Relaxed structures: amorphous Sb17Te62Se21

A learned potential made each cell by melting and quenching, and DFT then relaxed it at 0 K.

A cell of the glass, with its volume free (Sb18Se22Te65), relaxed in r2SCAN+rVV10:
105
Lattice="15.3006 0 0 0 15.3006 0 0 0 15.3006" pbc="T T T"
Sb 9.825 3.186 0.08
Te 10.918 7.206 0.197
Sb 2.747 13.119 0.42
Te 5.394 11.681 0.614
Te 11.765 13.67 0.617
Sb 13.571 4.351 0.69
Se 8.098 5.227 1.259
Te 13.719 7.06 1.662
Te 8.584 11.172 1.665
Te 11.393 11.18 1.725
Te 8.408 1.422 1.939
Sb 6.184 3.534 2.029
Se 3.238 1.836 2.133
Se 11.345 3.855 2.051
Te 0.722 10.797 2.299
Te 14.83 14.196 2.396
Te 2.445 8.645 2.53
Sb 2.09 4.275 2.605
Te 5.67 13.987 2.614
Te 14.726 3.009 2.952
Te 4.725 6.111 2.968
Te 0.507 6.949 3.624
Te 8.218 13.11 3.668
Te 11.804 15.106 3.657
Te 7.324 7.746 4.052
Te 5.627 9.885 4.44
Te 3.787 12.758 4.413
Se 6.901 3.438 4.519
Te 11.25 6.88 4.535
Te 1.027 14.89 4.526
Te 11.235 12.632 4.697
Te 9.749 9.181 4.77
Sb 15.149 11.648 4.956
Se 2.712 3.49 5.243
Te 13.939 4.632 5.285
Sb 4.855 5.038 5.544
Se 14.221 9.274 5.808
Te 13.687 0.658 5.949
Te 5.19 0.926 5.89
Te 9.186 0.775 5.955
Te 11.809 2.859 6.042
Se 2.878 7.197 6.39
Se 2.053 11.373 6.404
Te 10.23 5.583 6.779
Te 5.205 13.574 6.777
Te 5.391 10.105 7.223
Sb 1.397 5.228 7.314
Te 10.305 13.825 7.374
Te 8.055 11.111 7.511
Te 2.81 0.32 7.558
Te 13.761 12.862 7.6
Se 9.363 8.924 7.838
Te 12.838 6.367 7.91
Te 12.984 10.21 7.882
Te 7.505 1.691 8.019
Te 0.239 1.722 8.07
Se 6.478 6.651 8.097
Sb 1.174 12.884 8.507
Sb 4.028 7.248 8.845
Se 0.135 7.109 9.021
Se 3.271 4.728 9.119
Sb 6.495 4.684 9.822
Te 6.688 14.054 9.846
Te 12.925 4.412 9.946
Te 1.478 10.416 9.905
Te 9.531 2.189 9.96
Sb 13.449 1.061 10.094
Te 9.321 4.98 10.168
Se 10.558 13.426 10.15
Te 4.423 1.375 10.407
Te 8.853 8.371 10.406
Sb 8.473 11.89 10.637
Te 4.467 12.729 10.903
Te 14.317 10.126 10.996
Te 14.616 13.868 11.008
Sb 0.08 5.465 11.086
Te 5.495 10.201 11.134
Te 1.739 2.125 11.278
Te 11.463 8.387 11.397
Se 5.564 6.512 11.492
Se 14.321 2.343 12.101
Te 1.665 14.768 12.217
Se 2.191 7.409 12.27
Te 11.188 0.386 12.586
Te 5.616 2.493 12.719
Sb 3.579 5.239 12.822
Te 8.174 1.092 12.898
Se 13.966 6.549 13.005
Te 11.276 12.778 13.092
Te 10.384 5.608 13.349
Se 8.767 12.324 13.336
Te 2.193 11.527 13.421
Te 5.129 9.461 13.941
Te 11.621 9.622 13.885
Te 14.876 10.555 13.859
Sb 7.175 5.753 14.095
Te 7.713 8.549 14.444
Se 4.186 14.87 14.37
Sb 0.674 7.278 14.517
Se 11.886 1.362 14.819
Sb 2.738 1.687 14.927
Se 1.256 4.694 15.042
Se 4.682 5.903 15.046
Te 0.41 15.124 15.017
Te 8.034 14.839 15.196

A cell of the glass, with its volume free (Sb16Se21Te61), relaxed in r2SCAN+rVV10:
98
Lattice="15.0325 0 0 0 15.0325 0 0 0 15.0325" pbc="T T T"
Te 3.11 5.04 0.041
Te 1.364 1.554 0.139
Se 6.441 10.31 0.063
Te 0.446 6.032 0.158
Te 6.858 1.415 0.507
Te 11.719 1.283 0.59
Te 12.541 3.952 0.728
Te 10.555 11.178 0.739
Te 3.784 13.144 0.803
Te 2.747 8.975 1.503
Se 5.755 6.892 1.988
Se 4.442 1.778 2.133
Se 7.899 3.553 2.193
Sb 7.094 13.82 2.366
Te 11.564 7.813 2.478
Te 9.83 13.161 2.527
Sb 8.26 6.9 2.938
Sb 5.625 9.416 2.902
Se 1.085 3.807 2.968
Te 14.566 14.822 3.049
Te 14.195 9.562 3.105
Te 1.68 10.925 3.15
Te 5.653 3.748 3.349
Te 11.391 5.154 3.602
Se 8.193 9.379 3.607
Te 13.575 2.362 3.787
Te 10.902 1.477 4.127
Sb 14.99 6.126 4.209
Se 7.72 0.344 4.349
Te 2.637 2.291 4.322
Se 2.458 6.731 4.307
Se 5.957 12.116 4.274
Te 3.829 13.628 4.327
Te 13.261 13.399 4.993
Se 7.014 5.893 5.134
Se 5.066 8.685 5.401
Te 14.128 8.579 5.692
Sb 2.44 8.902 5.711
Te 10.822 6.794 5.875
Se 9.426 12.096 5.93
Sb 9.018 4.592 6.159
Sb 7.348 13.618 6.315
Te 0.34 12.334 6.394
Te 4.269 0.163 6.522
Te 14.583 5.07 6.822
Te 11.251 1.492 6.926
Te 0.512 2.492 6.871
Te 4.199 4.42 6.851
Te 6.67 2.506 7.305
Se 3.296 11.564 7.649
Te 8.627 8.854 7.82
Te 5.845 10.606 7.86
Te 8.853 0.64 7.992
Se 12.206 10.946 8.028
Te 2.495 7.528 8.329
Sb 9.694 11.459 8.465
Te 5.12 6.362 8.609
Te 0.524 14.003 8.665
Te 7.837 4.622 8.8
Te 2.522 3.124 8.857
Sb 3.489 13.804 9.125
Te 13.379 2.409 9.602
Te 13.349 7.594 9.732
Te 6.567 12.673 9.672
Te 11.246 5.79 9.759
Sb 3.118 9.926 9.952
Te 9.057 7.494 10.247
Se 0.54 10.119 10.24
Te 5.073 1.691 10.339
Sb 12.697 11.809 10.411
Se 11.229 13.983 10.501
Te 0.728 1.453 10.945
Te 0.137 5.868 10.969
Te 6.298 8.743 11.443
Te 7.389 0.484 11.607
Te 11.388 2.392 11.649
Se 10.736 10.519 11.574
Se 3.253 12.399 11.604
Sb 0.705 12.228 11.9
Te 3.39 4.682 12.37
Te 3.483 8.016 12.401
Te 6.687 11.34 12.489
Sb 10.146 12.855 12.629
Te 3.461 1.788 12.664
Te 0.544 7.766 12.967
Te 11.787 4.874 13.1
Se 7.065 4.993 13.055
Te 14.221 1.412 13.445
Te 5.765 14.369 13.698
Te 9.382 1.426 13.914
Se 0.848 10.825 14.141
Sb 6.414 7.559 14.235
Sb 3.636 10.623 14.329
Te 12.356 12.801 14.416
Sb 9.066 4.999 14.57
Se 8.939 7.633 14.837
Te 1.233 13.746 14.856
Te 12.582 7.509 14.978

A cell of the glass, with its volume free (Sb18Se21Te63), relaxed in r2SCAN+rVV10:
102
Lattice="15.1842 0 0 0 15.1842 0 0 0 15.1842" pbc="T T T"
Se 1.829 13.123 0.268
Se 4.561 10.475 0.6
Se 5.991 13.868 0.587
Sb 9.36 4.733 0.932
Se 11.969 4.693 1.083
Te 10.186 9.314 1.128
Te 1.586 8.17 1.237
Te 10.48 13.808 1.4
Te 4.692 2.758 1.571
Te 1.132 1.025 1.933
Te 13.852 10.948 2.087
Se 8.923 2.441 2.151
Te 13.941 2.516 2.167
Te 5.833 5.197 2.209
Sb 6.671 11.019 2.203
Te 12.82 6.917 2.424
Sb 0.99 12.587 2.72
Te 1.617 5.83 2.909
Te 7.369 8.414 3.001
Te 9.841 11.976 3.431
Se 2.725 10.779 3.499
Te 3.861 14.644 3.654
Sb 2.975 2.191 3.753
Sb 11.548 0.615 3.893
Sb 7.525 3.65 3.984
Se 9.218 5.626 4.124
Te 14.401 9.061 4.157
Te 6.662 14.736 4.239
Te 14.767 3.646 4.589
Sb 11.754 4.696 4.579
Te 3.715 6.189 4.644
Se 13.786 14.733 4.824
Te 5.63 9.099 5.155
Te 9.637 14.065 5.324
Se 10.794 8.379 5.487
Sb 12.458 10.383 5.839
Te 1.585 11.296 5.763
Te 10.898 2.406 6.119
Te 7.365 11.057 6.14
Te 3.507 13.316 6.469
Sb 14.031 1.475 6.623
Te 7.076 6.724 6.632
Te 12.579 6.499 6.651
Se 2.356 6.92 6.78
Te 6.044 15.099 6.941
Se 1.412 1.322 7.343
Te 7.656 2.644 7.362
Te 1.626 3.954 7.404
Sb 8.974 9.145 7.615
Te 3.676 9.033 7.813
Se 13.791 9.463 7.854
Te 5.092 3.628 7.967
Te 13.152 13.918 8.014
Te 8.998 5.067 8.05
Se 10.369 11.303 8.234
Te 14.242 4.639 8.366
Te 0.494 13.011 8.832
Te 4.02 11.943 8.971
Te 9.719 14.935 9.078
Sb 5.723 7.194 9.187
Te 6.431 13.374 9.311
Se 10.849 7.658 9.586
Se 7.063 9.36 9.846
Sb 12.039 10.002 9.789
Te 1.363 8.674 9.866
Te 3.513 0.308 10.349
Te 11.554 3.165 10.373
Te 5.197 2.483 10.5
Te 12.043 14.099 10.584
Te 1.023 1.533 10.749
Te 7.686 5.165 10.688
Te 9.222 1.779 10.882
Te 3.239 5.885 11.314
Te 14.825 4.962 11.392
Sb 8.924 7.956 11.448
Te 14.438 7.693 11.63
Te 15.086 13.606 11.56
Te 3.293 8.707 11.881
Se 3.103 11.652 12.195
Se 10.011 10.339 12.263
Te 6.297 12.488 12.304
Se 8.464 13.843 12.608
Te 14.395 11.156 12.801
Sb 11.998 3.869 13.12
Se 10.547 6.681 13.352
Se 5.908 1.412 13.471
Te 6.58 5.108 13.541
Te 1.242 1.723 13.567
Sb 4.514 14.388 13.587
Te 3.76 4.903 13.822
Sb 11.62 8.99 13.809
Se 9.511 3.266 13.851
Sb 1.736 10.867 14.206
Te 11.829 1.235 14.272
Te 0.399 4.409 14.258
Te 7.292 7.809 14.262
Te 14.229 14.89 14.429
Sb 7.879 0.133 14.697
Te 12.399 12.565 14.842
Te 8.206 10.805 15.007
Te 4.553 7.999 15.104
Te 14.477 7.29 15.177

A cell of the glass, with its volume free (Sb16Se21Te61), relaxed in r2SCAN+rVV10:
98
Lattice="15.0267 0 0 0 15.0267 0 0 0 15.0267" pbc="T T T"
Te 6.793 8.095 0.04
Te 2.358 2.562 0.305
Sb 11.344 14.218 0.322
Se 9.663 1.125 0.368
Te 6.01 12.855 0.385
Te 13.706 0.984 0.514
Te 3.392 7.814 0.844
Te 6.434 5.471 0.875
Te 8.838 11.727 0.86
Te 11.171 9.95 1.055
Te 12.854 6.249 1.236
Se 0.161 7.098 1.702
Se 14.497 12.72 1.683
Te 14.767 9.804 1.837
Te 2.846 14.718 1.914
Sb 2.537 10.341 1.953
Te 8.929 5.274 2.2
Te 1.465 3.692 2.686
Se 11.392 14.081 2.946
Sb 9.691 1.012 3.127
Te 5.571 2.633 3.133
Se 7.261 14.852 3.24
Se 12.614 2.835 3.296
Te 3.826 4.878 3.525
Te 5.642 11.741 3.463
Sb 0.56 14.586 3.549
Te 11.887 5.303 3.646
Sb 8.498 11.872 3.727
Te 11.169 9.312 3.758
Se 5.513 9.19 3.875
Se 8.665 9.252 4.187
Te 7.651 3.882 4.412
Te 3.019 8.743 4.453
Te 1.619 12.404 5.001
Te 14.76 7.85 5.459
Se 1.317 1.336 5.6
Te 0.289 5.091 5.645
Te 14.082 11.521 5.56
Se 4.254 14.62 5.581
Te 13.442 2.198 5.732
Sb 6.897 14.57 5.948
Te 10.098 14.857 5.987
Sb 3.901 2.01 6.449
Te 10.745 2.37 6.659
Te 2.85 5.574 6.669
Se 10.015 5.753 6.774
Te 5.949 6.935 6.93
Te 6.881 2.079 7.148
Te 6.154 11.235 7.15
Te 13.308 13.409 7.389
Te 11.131 7.984 7.465
Sb 8.129 9.218 7.611
Sb 3.834 9.538 7.903
Sb 1.089 14.79 7.954
Te 14.361 7.729 8.21
Se 2.382 11.756 8.252
Te 10.065 11.457 8.406
Te 14.472 2.016 8.76
Se 3.064 1.499 8.869
Te 9.092 4.634 8.93
Te 2.01 7.148 8.926
Te 6.197 5.233 9.032
Te 6.155 13.371 9.099
Te 11.877 1.248 9.415
Sb 8.937 13.782 9.535
Se 7.78 8.425 10.055
Te 5.942 1.302 10.176
Sb 10.155 7.443 10.256
Se 4.626 9.733 10.363
Te 12.573 4.818 10.617
Sb 2.853 11.772 10.805
Se 1.069 14.16 10.839
Te 11.447 10.052 10.898
Se 0.673 10.256 10.947
Sb 14.013 12.634 10.858
Te 8.401 2.176 11.244
Te 1.725 3.734 11.382
Te 4.888 6.69 11.576
Te 14.331 6.785 11.571
Te 12.195 14.941 11.95
Se 9.133 13.295 12.099
Te 4.424 4.024 12.207
Te 4.367 0.546 12.539
Se 9.011 5.847 12.465
Te 8.475 10.886 12.474
Te 11.216 4.11 12.886
Te 13.695 2.189 13.043
Te 12.606 8.391 13.012
Te 5.79 11.305 13.145
Te 2.754 7.814 13.175
Se 13.759 12.178 13.46
Te 7.313 3.53 13.604
Sb 0.36 10.064 13.61
Te 0.812 4.474 13.896
Te 6.413 0.743 14.346
Te 9.481 7.69 14.342
Se 2.452 11.589 14.334
Sb 0.922 13.788 14.827

A cell of the glass, with its volume free (Sb16Se21Te61), relaxed in r2SCAN+rVV10:
98
Lattice="15.0532 0 0 0 15.0532 0 0 0 15.0532" pbc="T T T"
Sb 7.453 14.37 0.233
Te 0.567 5.009 0.634
Te 12.024 6.982 0.647
Se 6.238 12.064 0.653
Se 2.882 13.551 0.677
Te 3.263 4.128 0.774
Sb 0.86 11.965 0.764
Te 10.11 11.158 1.134
Te 3.574 9.023 1.152
Te 13.891 2.953 1.433
Te 11.567 0.17 2.081
Te 8.443 7.399 2.214
Se 14.682 13.669 2.398
Te 1.49 0.359 2.776
Te 9.321 1.697 2.866
Te 1.515 8.156 2.995
Te 11.021 5.371 3.199
Te 5.819 0.074 3.351
Te 9.62 9.548 3.506
Te 5.115 9.92 3.517
Te 7.518 12.968 3.627
Te 2.222 5.289 3.694
Te 7.166 4.241 3.936
Te 6.019 7.109 3.913
Te 12.705 11.146 3.877
Te 13.263 3.93 4.021
Te 12.145 8.313 4.056
Se 3.557 2.753 4.432
Se 1.526 11.536 4.491
Te 3.613 13.85 4.564
Se 0.169 0.961 4.927
Sb 2.868 9.338 5.227
Te 11.085 13.791 5.155
Te 10.063 1.486 5.544
Se 14.844 8.126 5.51
Te 9.4 4.825 5.623
Te 3.75 6.344 5.781
Sb 14.588 10.68 5.991
Sb 5.38 3.517 6.242
Te 7.798 12.859 6.389
Sb 2.238 1.288 6.526
Se 6.225 1.06 6.619
Te 7.763 7.923 6.684
Te 5.079 12.359 6.811
Te 12.379 4.693 7.076
Te 12.618 13.644 7.448
Te 12.583 2.018 7.608
Te 1.436 3.896 7.587
Te 11.3 10.534 7.71
Te 7.861 4.433 8.138
Te 5.613 9.051 8.096
Sb 8.109 1.607 8.299
Te 9.959 8.129 8.453
Se 0.79 0.059 8.628
Te 14.229 6.905 8.593
Se 2.267 11.883 8.861
Te 3.76 3.161 9.042
Sb 4.728 6.313 9.057
Sb 3.888 13.85 9.33
Te 14.954 9.466 9.444
Sb 14.79 2.209 9.544
Te 10.89 14.134 9.691
Te 10.599 5.215 9.81
Te 8.422 12.935 9.795
Te 12.494 10.466 10.185
Te 6.253 1.553 10.494
Te 10.579 2.478 10.598
Sb 3.792 10.249 10.616
Se 2.855 7.037 10.735
Se 5.497 12.313 10.776
Sb 7.754 8.775 10.87
Se 6.414 5.838 10.998
Te 13.169 5.862 10.989
Se 9.165 11.028 11.338
Te 13.711 0.327 11.576
Sb 0.66 12.772 11.579
Se 2.616 14.571 11.858
Te 1.063 3.811 12.078
Te 8.319 2.306 12.309
Sb 9.149 5.541 12.64
Se 5.625 9.29 12.603
Se 9.507 8.137 12.734
Se 2.253 10.87 12.688
Sb 4.548 6.712 12.804
Te 0.098 8.042 12.821
Te 3.743 3.477 13.095
Sb 4.171 13.009 13.43
Te 15.038 1.726 13.566
Se 5.606 0.234 13.738
Te 9.726 13.52 13.66
Se 14.427 12.897 13.871
Te 11.563 4.843 14.002
Te 13.169 9.165 14.261
Se 2.075 7.458 14.381
Te 10.991 0.772 14.508
Te 7.143 5.766 14.754
Te 7.913 10.311 14.797
Te 6.345 3.136 14.885
